Relaxed structures from a DFT study of Nb on Ag's site in Ag (Fm-3m)

They can include metastable forms and reference structures, such as a clean host or a free molecule. Learned potentials proposed many of the starting structures, and made any amorphous part.

A periodic cell (Ag215Nb, net moment 2.6 μB), relaxed in r2SCAN:
216
Lattice="0 12.314 12.314 12.314 0 12.314 12.314 12.314 0" pbc="T T T"
Nb 0 0 0
Ag 2.059 2.059 0
Ag 4.11 4.11 0
Ag 6.157 6.157 0
Ag 8.204 8.204 0
Ag 10.255 10.255 0
Ag 2.059 0 2.059
Ag 0 2.059 2.059
Ag 4.11 2.056 2.056
Ag 2.056 4.11 2.056
Ag 6.159 4.105 2.053
Ag 4.105 6.159 2.053
Ag 8.209 6.155 2.053
Ag 6.155 8.209 2.053
Ag 10.258 8.204 2.056
Ag 8.204 10.258 2.056
Ag 12.314 10.255 2.059
Ag 10.255 12.314 2.059
Ag 4.11 0 4.11
Ag 2.056 2.056 4.11
Ag 6.159 2.053 4.105
Ag 0 4.11 4.11
Ag 4.107 4.107 4.107
Ag 8.21 4.104 4.104
Ag 2.053 6.159 4.105
Ag 6.157 6.157 4.105
Ag 10.261 6.155 4.105
Ag 4.104 8.21 4.104
Ag 8.207 8.207 4.107
Ag 12.314 8.204 4.11
Ag 6.155 10.261 4.105
Ag 10.258 10.258 4.11
Ag 8.204 12.314 4.11
Ag 12.314 12.314 4.102
Ag 6.157 0 6.157
Ag 4.105 2.053 6.159
Ag 8.209 2.053 6.155
Ag 2.053 4.105 6.159
Ag 6.157 4.105 6.157
Ag 10.261 4.105 6.155
Ag 0 6.157 6.157
Ag 4.105 6.157 6.157
Ag 8.209 6.157 6.157
Ag 12.314 6.157 6.157
Ag 2.053 8.209 6.155
Ag 6.157 8.209 6.157
Ag 10.261 8.209 6.159
Ag 14.367 8.209 6.159
Ag 4.105 10.261 6.155
Ag 8.209 10.261 6.159
Ag 12.314 10.262 6.156
Ag 16.419 10.261 6.159
Ag 6.157 12.314 6.157
Ag 10.262 12.314 6.156
Ag 14.366 12.314 6.156
Ag 8.209 14.367 6.159
Ag 12.314 14.366 6.156
Ag 10.261 16.419 6.159
Ag 8.204 0 8.204
Ag 6.155 2.053 8.209
Ag 10.258 2.056 8.204
Ag 4.104 4.104 8.21
Ag 8.207 4.107 8.207
Ag 12.314 4.11 8.204
Ag 2.053 6.155 8.209
Ag 6.157 6.157 8.209
Ag 10.261 6.159 8.209
Ag 14.367 6.159 8.209
Ag 0 8.204 8.204
Ag 4.107 8.207 8.207
Ag 8.21 8.21 8.21
Ag 12.314 8.21 8.21
Ag 16.418 8.21 8.21
Ag 2.056 10.258 8.204
Ag 6.159 10.261 8.209
Ag 10.263 10.263 8.21
Ag 14.365 10.263 8.21
Ag 18.469 10.261 8.209
Ag 4.11 12.314 8.204
Ag 8.21 12.314 8.21
Ag 12.314 12.314 8.209
Ag 16.418 12.314 8.21
Ag 6.159 14.367 8.209
Ag 10.263 14.365 8.21
Ag 14.365 14.365 8.21
Ag 8.21 16.418 8.21
Ag 12.314 16.418 8.21
Ag 10.261 18.469 8.209
Ag 10.255 0 10.255
Ag 8.204 2.056 10.258
Ag 12.314 2.059 10.255
Ag 6.155 4.105 10.261
Ag 10.258 4.11 10.258
Ag 4.105 6.155 10.261
Ag 8.209 6.159 10.261
Ag 12.314 6.156 10.262
Ag 16.419 6.159 10.261
Ag 2.056 8.204 10.258
Ag 6.159 8.209 10.261
Ag 10.263 8.21 10.263
Ag 14.365 8.21 10.263
Ag 18.469 8.209 10.261
Ag 0 10.255 10.255
Ag 4.11 10.258 10.258
Ag 8.21 10.263 10.263
Ag 12.314 10.262 10.262
Ag 16.418 10.263 10.263
Ag 2.059 12.314 10.255
Ag 6.156 12.314 10.262
Ag 10.262 12.314 10.262
Ag 14.366 12.314 10.262
Ag 18.472 12.314 10.262
Ag 8.21 14.365 10.263
Ag 12.314 14.366 10.262
Ag 16.418 14.365 10.263
Ag 6.159 16.419 10.261
Ag 10.263 16.418 10.263
Ag 14.365 16.418 10.263
Ag 8.209 18.469 10.261
Ag 12.314 18.472 10.262
Ag 10.255 2.059 12.314
Ag 8.204 4.11 12.314
Ag 12.314 4.102 12.314
Ag 6.157 6.157 12.314
Ag 10.262 6.156 12.314
Ag 14.366 6.156 12.314
Ag 4.11 8.204 12.314
Ag 8.21 8.21 12.314
Ag 12.314 8.209 12.314
Ag 16.418 8.21 12.314
Ag 2.059 10.255 12.314
Ag 6.156 10.262 12.314
Ag 10.262 10.262 12.314
Ag 14.366 10.262 12.314
Ag 18.472 10.262 12.314
Ag 4.102 12.314 12.314
Ag 8.209 12.314 12.314
Ag 12.314 12.314 12.314
Ag 16.419 12.314 12.314
Ag 20.526 12.314 12.314
Ag 6.156 14.366 12.314
Ag 10.262 14.366 12.314
Ag 14.366 14.366 12.314
Ag 18.472 14.366 12.314
Ag 8.21 16.418 12.314
Ag 12.314 16.419 12.314
Ag 16.418 16.418 12.314
Ag 10.262 18.472 12.314
Ag 14.366 18.472 12.314
Ag 12.314 20.526 12.314
Ag 8.209 6.159 14.367
Ag 12.314 6.156 14.366
Ag 6.159 8.209 14.367
Ag 10.263 8.21 14.365
Ag 14.365 8.21 14.365
Ag 8.21 10.263 14.365
Ag 12.314 10.262 14.366
Ag 16.418 10.263 14.365
Ag 6.156 12.314 14.366
Ag 10.262 12.314 14.366
Ag 14.366 12.314 14.366
Ag 18.472 12.314 14.366
Ag 8.21 14.365 14.365
Ag 12.314 14.366 14.366
Ag 16.418 14.365 14.365
Ag 20.518 14.37 14.37
Ag 10.263 16.418 14.365
Ag 14.365 16.418 14.365
Ag 18.469 16.419 14.367
Ag 22.572 16.424 14.37
Ag 12.314 18.472 14.366
Ag 16.419 18.469 14.367
Ag 14.37 20.518 14.37
Ag 16.424 22.572 14.37
Ag 10.261 6.159 16.419
Ag 8.21 8.21 16.418
Ag 12.314 8.21 16.418
Ag 6.159 10.261 16.419
Ag 10.263 10.263 16.418
Ag 14.365 10.263 16.418
Ag 8.21 12.314 16.418
Ag 12.314 12.314 16.419
Ag 16.418 12.314 16.418
Ag 10.263 14.365 16.418
Ag 14.365 14.365 16.418
Ag 18.469 14.367 16.419
Ag 22.572 14.37 16.424
Ag 12.314 16.418 16.418
Ag 16.418 16.418 16.418
Ag 20.521 16.421 16.421
Ag 14.367 18.469 16.419
Ag 18.471 18.471 16.419
Ag 16.421 20.521 16.421
Ag 14.37 22.572 16.424
Ag 10.261 8.209 18.469
Ag 8.209 10.261 18.469
Ag 12.314 10.262 18.472
Ag 10.262 12.314 18.472
Ag 14.366 12.314 18.472
Ag 12.314 14.366 18.472
Ag 16.419 14.367 18.469
Ag 14.367 16.419 18.469
Ag 18.471 16.419 18.471
Ag 16.419 18.471 18.471
Ag 20.523 18.471 18.471
Ag 18.471 20.523 18.471
Ag 12.314 12.314 20.526
Ag 14.37 14.37 20.518
Ag 16.421 16.421 20.521
Ag 18.471 18.471 20.523
Ag 20.521 20.521 20.521
Ag 22.572 22.572 20.518
Ag 16.424 14.37 22.572
Ag 14.37 16.424 22.572
Ag 22.572 20.518 22.572
Ag 20.518 22.572 22.572
